Relaxed structures: I4/m Nb5Te4(110) on I4/m Ti5Te4(110)

2 cells of Nb5Te4(110) on 2 of Ti5Te4(110), with [001] along [1-1-1]; the film is strained by +0.7% and −1.1% in the plane and +0.4% along its normal. The learned potential PET-MAD placed the film on the substrate, for up to three pairs of terminations. DFT then relaxed up to 6 Å on each side of the interface, with the rest of the substrate held and the rest of the film rigid, and the same atoms of each slab alone.

The strained slab of I4/m Nb5Te4(110) alone (20 Nb and 16 Te atoms), relaxed in r2SCAN+rVV10:
36
Lattice="-1.8688 7.1785 0 -7.4753 0 0 0 0 25.92" pbc="T T F"
Te -7.304 0.171 6.423
Te -0.979 3.714 6.774
Nb -2.196 1.23 7.476
Nb -3.283 5.252 7.498
Te -4.749 2.714 7.673
Te -5.862 6.287 7.877
Nb -7.366 1.858 8.802
Nb -8.501 5.859 8.825
Nb -2.436 3.292 9.45
Nb -3.469 6.937 9.637
Nb -4.144 1.093 9.959
Nb -4.948 4.494 9.951
Te -7.548 3.94 10.9
Te -6.603 0.373 11.113
Nb -1.538 1.651 11.767
Nb -2.473 5.241 11.767
Te -4.081 2.916 12.063
Te -5.015 6.506 12.063
Te -7.842 1.989 14.274
Te -8.776 5.579 14.274
Nb -2.908 3.26 14.567
Nb -3.843 6.849 14.567
Te -4.429 0.945 15.115
Te -5.364 4.534 15.115
Nb -6.861 0.332 16.356
Nb -7.795 3.921 16.356
Nb -2.035 1.568 16.729
Nb -2.969 5.157 16.729
Nb -4.659 2.802 17.259
Nb -5.593 6.392 17.259
Te -7.07 2.194 18.56
Te -8.004 5.783 18.56
Nb -2.093 3.464 18.687
Nb -3.027 7.053 18.687
Te -3.583 1.161 19.394
Te -4.517 4.75 19.394
